Relaxed structures from a DFT study of the Al vacancy at the threading screw (c-type) dislocation in AlN (P63mc)

They can include metastable forms and reference structures, such as a clean host or a free molecule. Learned potentials proposed many of the starting structures, and made any amorphous part.

The defect in the dipole's cell (Al335N336, charge +2, net moment 1 μB), relaxed in r2SCAN:
671
Lattice="17.0646 -18.8737 2.4891 20.2065 18.8737 -2.4891 0 0 9.9566" pbc="T T T"
N 26.633 11.684 -1.409
N 17.339 11.715 -1.286
N 20.434 11.705 -1.174
N 23.536 11.696 -1.219
N 15.745 14.435 -1.221
Al 14.229 9.892 -1.004
N 18.853 14.426 -1.025
N 21.97 14.41 -1.008
Al 26.666 9.883 -0.873
Al 15.806 7.223 -0.821
Al 25.119 7.188 -0.764
Al 15.763 12.585 -0.773
Al 17.34 9.901 -0.744
Al 23.557 9.888 -0.686
Al 25.107 12.58 -0.66
N 20.384 17.114 -0.727
Al 17.361 4.501 -0.57
Al 23.582 4.489 -0.563
Al 18.903 7.195 -0.65
Al 22.012 7.189 -0.633
Al 20.448 9.891 -0.639
Al 18.88 12.593 -0.573
Al 20.467 4.494 -0.492
Al 21.993 12.586 -0.545
Al 17.295 15.282 -0.399
Al 20.421 15.278 -0.329
N 34.305 1.775 -0.157
N 4.9 4.507 -0.09
Al 26.707 -0.801 0.118
Al 1.772 0.881 0.139
Al 4.876 0.883 0.117
N 7.974 4.614 0.104
Al 14.141 -0.926 0.188
Al 35.921 0.87 0.224
N 9.329 2.069 0.175
Al 7.927 0.931 0.261
N 31.104 1.72 0.259
N 32.814 4.48 0.27
Al 32.775 0.84 0.431
N 9.6 7.213 0.402
Al 15.783 -3.58 0.482
Al 6.446 3.597 0.495
N 11.161 9.906 0.545
N 11.065 -4.495 0.603
N 11.16 4.502 0.588
N 29.797 -4.488 0.696
Al 11.066 1.496 0.669
N 29.722 4.488 0.679
Al 12.673 -3.525 0.82
Al 7.979 6.35 0.81
N 12.714 7.209 0.762
Al 26.634 -6.296 0.874
Al 28.173 -3.629 0.878
Al 9.447 3.767 0.885
N 28.192 7.185 0.87
N 14.259 9.914 0.897
N 12.882 1.956 1.035
Al 31.304 3.551 0.987
N 26.631 9.875 1.027
N 7.965 -4.483 1.067
N 28.238 1.712 1.096
N 26.652 4.467 1.085
N 14.293 4.553 1.091
N 15.824 7.217 1.081
N 25.096 7.176 1.135
N 15.786 12.647 1.124
Al 11.131 -6.278 1.183
N 9.544 -1.737 1.233
Al 11.121 6.301 1.167
N 17.355 9.92 1.156
N 23.541 9.893 1.216
N 25.079 12.596 1.242
Al 9.571 -8.985 1.324
Al 29.729 -6.291 1.288
N 17.364 4.473 1.331
N 23.572 4.459 1.341
Al 29.778 6.286 1.284
N 18.909 7.189 1.252
N 22.006 7.18 1.27
Al 12.676 8.996 1.325
N 20.447 9.9 1.262
N 18.887 12.621 1.326
N 4.877 -4.472 1.368
N 20.466 4.468 1.411
N 21.982 12.606 1.355
Al 9.556 -3.619 1.522
N 6.401 -1.773 1.547
N 31.141 -1.733 1.519
N 25.159 1.736 1.489
Al 28.235 3.583 1.515
Al 28.22 8.983 1.465
Al 14.222 11.689 1.508
N 17.306 15.33 1.489
Al 8.009 -6.298 1.559
Al 29.791 0.844 1.571
N 15.794 1.746 1.562
N 18.916 1.762 1.642
N 22.04 1.756 1.629
Al 12.713 3.677 1.554
Al 14.243 6.341 1.575
Al 26.673 6.285 1.616
Al 15.789 9.006 1.637
N 20.414 15.308 1.569
N 3.308 -1.766 1.706
Al 25.106 8.977 1.714
Al 26.645 11.653 1.673
Al 31.219 -3.646 1.798
N 34.282 -1.733 1.759
Al 17.343 6.294 1.809
Al 23.565 6.282 1.836
Al 18.891 8.993 1.811
Al 22.001 8.985 1.836
Al 17.324 11.702 1.789
Al 15.725 14.412 1.848
Al 6.451 -3.608 1.932
N 29.939 -1.064 1.88
N 20.484 -0.931 1.941
N 23.639 -0.943 1.943
Al 15.787 3.603 1.902
Al 25.138 3.585 1.9
Al 20.454 6.289 1.899
Al 20.435 11.688 1.901
Al 23.546 11.682 1.858
N 26.803 -0.986 1.994
N 17.338 -0.935 1.97
N 1.764 0.922 2.04
N 4.877 0.93 2.023
Al 22.019 3.591 2.05
Al 18.858 14.388 2.048
Al 3.334 -3.599 2.108
N 14.12 -0.977 2.109
N 7.933 0.944 2.127
Al 26.686 0.884 2.132
N 35.908 0.922 2.121
Al 18.903 3.595 2.052
Al 21.979 14.38 2.067
N 18.9 -3.613 2.236
N 22.029 -3.611 2.235
Al 7.858 -0.883 2.239
Al 10.652 -0.711 2.212
Al 14.158 0.942 2.173
Al 17.342 0.906 2.313
Al 20.469 0.905 2.328
Al 23.592 0.903 2.287
N 32.753 0.94 2.333
Al 20.395 17.069 2.346
N 18.846 -14.383 2.365
N 20.447 -6.292 2.422
N 15.77 -3.62 2.378
N 25.151 -3.608 2.364
Al 1.759 -0.911 2.426
Al 4.865 -0.911 2.363
N 10.971 1.005 2.434
N 6.463 3.623 2.401
N 15.718 -14.392 2.477
N 17.304 -11.695 2.536
N 20.42 -11.679 2.496
N 18.876 -8.99 2.521
N 21.988 -8.971 2.547
N 17.329 -6.301 2.484
N 23.569 -6.287 2.511
Al 32.755 -0.909 2.54
Al 35.898 -0.913 2.474
N 23.523 -11.639 2.608
N 15.764 -9.006 2.641
Al 18.907 -1.782 2.634
Al 22.043 -1.781 2.627
N 14.189 -11.689 2.72
N 25.113 -8.975 2.727
N 14.213 -6.339 2.691
N 12.642 -3.68 2.725
Al 15.765 -1.769 2.713
Al 25.195 -1.773 2.701
Al 3.331 1.78 2.709
N 9.551 3.7 2.746
N 8.025 6.331 2.71
N 26.68 -6.281 2.77
N 28.25 -3.594 2.751
Al 6.42 1.786 2.792
Al 17.302 -15.301 2.925
Al 20.409 -15.296 2.883
N 12.642 -8.993 2.897
Al 20.456 -4.473 2.884
Al 28.409 -1.751 2.891
Al 34.381 1.771 2.902
N 31.29 3.626 2.88
N 11.079 -11.686 3.016
Al 17.345 -4.478 2.952
Al 23.569 -4.469 2.955
Al 4.899 4.487 2.984
Al 14.198 -15.31 3.117
Al 18.871 -12.598 3.054
Al 21.969 -12.583 3.089
Al 20.431 -9.884 3.109
Al 18.892 -7.181 3.062
Al 21.992 -7.169 3.08
N 11.082 -6.299 3.085
Al 9.489 1.853 3.057
N 11.163 6.281 3.068
Al 15.767 -12.6 3.168
Al 17.334 -9.898 3.154
Al 23.523 -9.861 3.217
N 9.533 -8.991 3.223
Al 15.795 -7.203 3.193
N 29.783 -6.251 3.19
Al 14.25 -4.534 3.17
Al 26.662 -4.466 3.212
Al 7.973 4.524 3.233
N 29.742 6.285 3.185
N 12.715 8.978 3.225
Al 14.228 -9.892 3.34
Al 25.093 -7.175 3.255
Al 12.729 -1.954 3.306
Al 32.884 4.514 3.323
Al 12.666 -12.591 3.418
N 9.413 -3.723 3.391
Al 31.353 1.872 3.438
N 28.153 3.623 3.402
N 28.192 8.982 3.366
N 14.267 11.68 3.403
Al 26.637 -9.874 3.471
Al 12.68 -7.196 3.481
N 7.948 -6.329 3.461
N 29.699 1.024 3.483
N 12.682 3.53 3.452
N 14.258 6.277 3.469
N 26.635 6.286 3.518
Al 9.567 7.192 3.471
N 15.811 8.983 3.534
Al 11.122 -9.891 3.634
Al 28.19 -7.183 3.584
N 25.085 8.979 3.615
Al 11.128 9.885 3.624
N 26.626 11.669 3.574
Al 11.099 -4.506 3.67
N 31.265 -3.453 3.667
Al 11.079 4.495 3.684
N 17.358 6.271 3.708
N 23.549 6.264 3.738
N 18.901 8.985 3.711
N 21.995 8.982 3.738
N 17.346 11.7 3.688
N 15.788 14.416 3.737
Al 9.564 -7.203 3.842
Al 29.711 -4.502 3.815
N 6.409 -3.577 3.842
N 10.956 -1.378 3.799
N 25.106 3.547 3.804
N 15.803 3.563 3.794
Al 29.773 4.505 3.754
N 20.454 6.272 3.799
N 20.438 11.699 3.803
N 23.536 11.697 3.76
N 22.008 3.563 3.949
Al 12.668 7.187 3.851
Al 28.221 7.197 3.944
N 18.871 14.412 3.95
N 3.311 -3.571 4.008
N 26.632 0.821 3.995
N 18.906 3.569 3.95
Al 14.229 9.878 3.976
N 21.978 14.41 3.97
N 7.88 -0.869 4.085
N 14.153 0.867 4.089
Al 28.132 1.893 4.084
Al 14.213 4.487 4.144
Al 26.66 9.875 4.109
Al 7.955 -4.592 4.182
Al 9.274 -2.051 4.216
N 17.338 0.875 4.206
N 20.465 0.876 4.226
N 23.574 0.867 4.184
Al 26.658 4.527 4.179
Al 15.785 7.188 4.157
Al 25.108 7.195 4.215
Al 17.337 9.887 4.232
Al 15.776 12.577 4.195
N 20.406 17.11 4.25
N 1.74 -0.883 4.327
N 4.846 -0.879 4.264
Al 12.502 1.772 4.253
Al 18.894 7.187 4.326
Al 22.006 7.187 4.345
Al 20.446 9.887 4.339
Al 23.554 9.89 4.293
Al 25.107 12.582 4.318
Al 4.883 -4.501 4.445
N 32.632 -0.889 4.417
N 35.865 -0.885 4.372
Al 17.332 4.49 4.405
Al 23.568 4.487 4.415
Al 18.885 12.582 4.404
Al 21.995 12.585 4.434
N 18.933 -1.81 4.534
N 22.07 -1.806 4.527
Al 20.454 4.491 4.485
N 15.831 -1.825 4.609
N 25.261 -1.801 4.601
N 3.344 1.804 4.611
Al 15.735 1.799 4.584
Al 25.138 1.79 4.592
Al 17.321 15.262 4.574
Al 20.432 15.275 4.648
Al 6.409 -1.808 4.683
Al 30.945 -1.786 4.699
N 6.491 1.808 4.694
Al 18.893 1.801 4.709
Al 22.019 1.799 4.705
N 17.294 -15.27 4.825
N 20.411 -15.264 4.784
N 20.477 -4.492 4.786
Al 3.313 -1.807 4.789
N 28.658 -1.758 4.817
Al 34.29 -1.808 4.822
N 34.367 1.797 4.803
N 17.353 -4.506 4.852
N 23.615 -4.485 4.86
N 9.673 1.858 4.914
N 4.922 4.497 4.888
N 14.18 -15.275 5.013
N 18.871 -12.582 4.955
N 21.985 -12.568 4.991
N 20.442 -9.88 5.011
N 18.899 -7.192 4.963
N 22.018 -7.177 4.982
Al 17.378 -0.886 5.039
Al 20.489 -0.887 5.013
Al 23.632 -0.885 5.005
Al 26.885 -0.907 5.007
N 15.753 -12.585 5.068
N 17.33 -9.899 5.055
N 23.554 -9.865 5.118
N 15.795 -7.229 5.093
N 14.277 -4.612 5.068
N 26.757 -4.48 5.109
N 12.923 -2.069 5.136
Al 1.789 0.882 5.117
Al 4.911 0.881 5.105
N 8.048 4.517 5.124
Al 17.287 -17.096 5.242
N 14.207 -9.888 5.24
N 25.139 -7.182 5.154
Al 14.326 -0.932 5.213
Al 8.108 0.925 5.193
Al 35.951 0.877 5.198
N 32.868 4.559 5.224
N 12.645 -12.567 5.312
Al 18.914 -3.578 5.313
Al 22.028 -3.574 5.311
N 31.418 1.979 5.292
Al 18.864 -14.396 5.442
N 26.677 -9.881 5.37
N 12.65 -7.205 5.384
Al 15.808 -3.596 5.444
Al 25.149 -3.569 5.441
Al 32.883 0.884 5.448
N 9.611 7.195 5.37
N 11.091 -9.893 5.534
N 28.252 -7.192 5.483
Al 20.45 -6.273 5.499
Al 6.468 3.58 5.488
N 11.161 9.883 5.523
Al 15.763 -14.396 5.554
Al 17.329 -11.697 5.613
Al 20.425 -11.686 5.573
Al 18.887 -8.984 5.597
Al 21.984 -8.971 5.626
Al 17.35 -6.286 5.558
Al 23.557 -6.272 5.588
N 11.088 -4.495 5.569
Al 11.189 -1.496 5.646
N 11.18 4.499 5.579
Al 23.515 -11.666 5.694
Al 15.796 -9.003 5.72
N 9.534 -7.198 5.744
N 29.85 -4.506 5.703
N 29.74 4.503 5.663
N 12.71 7.192 5.749
Al 14.23 -11.68 5.795
Al 25.09 -8.98 5.803
Al 14.273 -6.345 5.783
Al 26.659 -6.284 5.837
Al 28.261 -3.556 5.804
Al 9.575 3.529 5.806
Al 8.016 6.293 5.781
N 28.19 7.202 5.845
Al 12.806 -3.765 5.853
Al 29.819 1.322 5.856
N 28.097 1.889 5.949
N 14.262 9.891 5.876
Al 12.679 -8.991 5.974
N 9.368 -1.951 6.028
Al 31.399 3.71 6.009
N 14.281 4.487 6.028
N 26.641 9.899 6.009
Al 11.124 -11.679 6.097
Al 11.129 -6.295 6.148
N 7.954 -4.547 6.088
N 26.635 4.517 6.082
N 15.818 7.193 6.054
N 25.092 7.197 6.115
N 17.361 9.898 6.133
N 15.815 12.589 6.096
N 12.701 1.742 6.188
Al 11.117 6.28 6.158
N 18.91 7.185 6.229
N 22.005 7.184 6.247
N 20.451 9.898 6.241
N 23.543 9.902 6.194
N 25.09 12.609 6.218
Al 9.572 -8.989 6.3
Al 29.744 -6.299 6.285
N 4.878 -4.467 6.346
N 17.362 4.476 6.309
N 23.566 4.467 6.317
Al 29.778 6.311 6.257
Al 12.677 8.98 6.305
N 18.896 12.608 6.305
N 21.99 12.608 6.334
N 20.466 4.472 6.388
Al 28.225 8.998 6.444
Al 9.535 -3.672 6.543
N 25.149 1.743 6.493
N 15.839 1.773 6.489
Al 12.69 3.62 6.485
Al 28.212 3.652 6.518
Al 14.238 6.297 6.53
Al 14.231 11.665 6.48
N 17.33 15.301 6.474
N 20.427 15.306 6.547
Al 8.004 -6.338 6.561
N 6.454 -1.744 6.579
N 31.203 -1.695 6.597
N 18.925 1.767 6.612
N 22.035 1.764 6.608
Al 26.667 6.319 6.605
Al 15.789 8.987 6.61
Al 31.292 -3.619 6.741
N 3.327 -1.763 6.691
N 34.35 -1.762 6.72
Al 25.111 8.996 6.694
Al 26.668 11.688 6.651
Al 17.345 6.293 6.787
Al 23.565 6.29 6.814
Al 18.896 8.986 6.789
Al 22.005 8.988 6.815
Al 17.339 11.674 6.768
Al 23.556 11.69 6.835
Al 15.78 14.327 6.826
Al 6.459 -3.603 6.911
N 26.789 -1.004 6.924
N 17.376 -0.933 6.946
N 20.487 -0.928 6.917
N 23.606 -0.931 6.908
Al 15.793 3.607 6.88
Al 25.131 3.599 6.877
Al 20.455 6.29 6.877
Al 20.445 11.685 6.88
N 1.784 0.922 7.018
N 4.918 0.932 7.001
Al 18.906 3.598 7.026
Al 22.018 3.596 7.028
Al 18.879 14.376 7.028
Al 21.993 14.382 7.046
N 17.278 -17.074 7.143
Al 3.341 -3.597 7.09
N 14.324 -0.942 7.078
Al 26.73 0.923 7.064
N 35.935 0.919 7.1
N 8.132 0.978 7.114
N 18.909 -3.613 7.216
N 22.028 -3.611 7.212
Al 8.093 -0.943 7.178
Al 11.58 0.731 7.168
Al 14.379 0.885 7.186
N 18.859 -14.383 7.343
N 25.147 -3.615 7.347
Al 4.904 -0.908 7.344
Al 17.375 0.908 7.286
Al 20.473 0.908 7.304
Al 23.586 0.912 7.262
N 32.852 0.9 7.332
Al 20.413 17.066 7.326
N 20.451 -6.296 7.4
N 15.79 -3.623 7.35
N 11.293 -0.985 7.395
Al 1.778 -0.91 7.406
Al 35.93 -0.917 7.448
N 6.483 3.619 7.385
N 15.741 -14.38 7.455
N 17.314 -11.69 7.515
N 20.43 -11.685 7.475
N 18.881 -8.992 7.499
N 21.995 -8.984 7.527
N 17.336 -6.304 7.46
N 23.567 -6.297 7.49
Al 32.855 -0.944 7.471
N 23.544 -11.675 7.592
N 15.772 -8.998 7.621
Al 18.922 -1.782 7.617
Al 22.027 -1.781 7.604
Al 25.106 -1.768 7.645
Al 30.006 -0.75 7.567
N 14.208 -11.664 7.696
N 25.109 -9.001 7.702
N 26.662 -6.35 7.733
N 14.228 -6.325 7.684
N 28.202 -3.756 7.688
N 12.699 -3.693 7.714
Al 15.833 -1.786 7.734
N 29.805 0.989 7.717
Al 3.354 1.78 7.683
Al 6.489 1.769 7.727
N 9.605 3.683 7.713
N 8.037 6.34 7.674
Al 17.316 -15.298 7.904
Al 20.423 -15.297 7.861
N 12.646 -8.983 7.874
Al 17.355 -4.484 7.927
Al 20.457 -4.478 7.863
Al 23.555 -4.479 7.934
Al 34.413 1.77 7.897
N 31.318 3.617 7.896
Al 18.878 -12.598 8.033
N 11.088 -11.669 7.999
Al 18.895 -7.185 8.04
Al 27.847 -2.055 8.045
Al 12.762 -1.845 8.018
Al 4.91 4.48 7.966
Al 14.218 -15.288 8.083
Al 15.776 -12.591 8.145
Al 21.978 -12.595 8.071
Al 17.338 -9.896 8.134
Al 20.434 -9.889 8.088
Al 21.991 -7.179 8.059
N 11.087 -6.273 8.05
N 11.165 6.303 8.06
Al 23.527 -9.889 8.195
N 9.537 -8.971 8.202
Al 15.804 -7.199 8.18
Al 25.077 -7.211 8.233
N 29.78 -6.3 8.18
Al 26.608 -4.574 8.184
Al 14.277 -4.519 8.198
Al 8 4.537 8.163
N 29.743 6.277 8.156
N 12.715 8.993 8.204
Al 14.235 -9.876 8.32
Al 31.357 1.805 8.281
Al 9.515 1.957 8.297
Al 32.903 4.504 8.335
N 28.194 8.98 8.345
Al 12.693 -12.549 8.398
Al 26.636 -9.896 8.448
N 9.563 -3.521 8.444
N 28.215 3.533 8.418
N 12.831 3.727 8.355
N 14.296 6.334 8.431
N 14.258 11.694 8.378
Al 12.683 -7.185 8.454
N 7.988 -6.271 8.457
N 26.652 6.268 8.504
Al 9.568 7.198 8.455
N 15.818 9.006 8.51
Al 11.125 -9.876 8.614
Al 28.184 -7.212 8.568
N 31.37 -3.641 8.602
Al 11.148 4.507 8.644
N 25.092 8.978 8.594
Al 11.123 9.888 8.602
Al 11.171 -4.488 8.665
Al 29.795 4.502 8.745
N 17.369 6.282 8.69
N 23.555 6.266 8.715
N 18.902 8.992 8.692
N 21.997 8.984 8.717
Al 9.581 -7.183 8.833
Al 29.736 -4.541 8.763
N 6.438 -3.561 8.803
N 11.285 1.385 8.77
N 15.833 3.578 8.79
N 25.118 3.553 8.773
N 20.46 6.275 8.778
Al 12.683 7.204 8.817
N 18.925 3.571 8.927
N 22.021 3.566 8.928
Al 28.228 7.193 8.928
N 3.33 -3.569 8.989
N 29.439 -1.55 9.045
N 26.736 0.844 8.96
N 14.357 0.871 9.035
Al 8.034 -4.485 9.14
N 8.089 -0.866 9.096
Al 28.354 1.779 9.126
Al 14.29 4.592 9.143
N 4.898 -0.877 9.239
N 17.39 0.876 9.187
N 20.486 0.876 9.204
N 23.603 0.87 9.158
Al 12.968 2.052 9.177
Al 26.691 4.49 9.151
Al 9.739 -1.775 9.263
N 32.712 -0.956 9.347
N 1.758 -0.885 9.307
Al 4.912 -4.489 9.421
N 35.884 -0.892 9.351
N 18.908 -1.807 9.52
N 22.051 -1.804 9.507
N 25.209 -1.79 9.55
Al 25.18 1.802 9.539
Al 31.214 -2.022 9.583
Al 6.508 -1.8 9.599
N 15.757 -1.809 9.637
N 3.318 1.806 9.584
N 6.418 1.824 9.625
Al 15.834 1.806 9.622
Al 18.926 1.804 9.696
Al 22.041 1.801 9.683
N 17.302 -15.271 9.804
N 20.422 -15.264 9.761
N 17.329 -4.498 9.831
N 20.463 -4.491 9.765
N 23.595 -4.487 9.834
Al 3.346 -1.804 9.759
Al 34.333 -1.83 9.808
N 18.871 -12.58 9.934
N 18.888 -7.188 9.943
N 12.571 -1.857 9.874
N 28.23 -1.886 9.855
N 14.188 -15.279 9.986
N 15.754 -12.583 10.046
N 21.988 -12.573 9.972
N 17.323 -9.891 10.035
N 20.439 -9.881 9.989
N 22.009 -7.178 9.96
Al 17.342 -0.883 10.03
Al 20.472 -0.886 9.996
Al 23.6 -0.877 9.998
N 23.55 -9.868 10.094
N 15.77 -7.201 10.078
N 25.123 -7.194 10.134
N 14.2 -4.515 10.089
N 26.699 -4.521 10.083
Al 17.303 -17.096 10.221
N 14.203 -9.885 10.221
N 12.649 -12.577 10.3
N 26.672 -9.88 10.349
Al 18.898 -3.577 10.293
Al 22.012 -3.575 10.293
Al 18.87 -14.396 10.42
N 12.637 -7.196 10.354
Al 25.118 -3.57 10.426
Al 15.768 -14.396 10.53
N 11.09 -9.891 10.513
N 28.232 -7.193 10.466
Al 17.339 -6.278 10.541
Al 20.442 -6.272 10.478
Al 17.327 -11.693 10.592
Al 20.426 -11.687 10.551
Al 18.883 -8.982 10.577
Al 21.981 -8.971 10.603
Al 23.547 -6.273 10.568
Al 23.52 -11.668 10.665
Al 15.785 -8.988 10.7
N 9.537 -7.19 10.731
Al 14.231 -11.68 10.778
Al 25.084 -8.984 10.783
Al 14.233 -6.292 10.755
Al 12.676 -8.982 10.952
Al 11.124 -11.68 11.075
N 17.254 -17.078 12.123
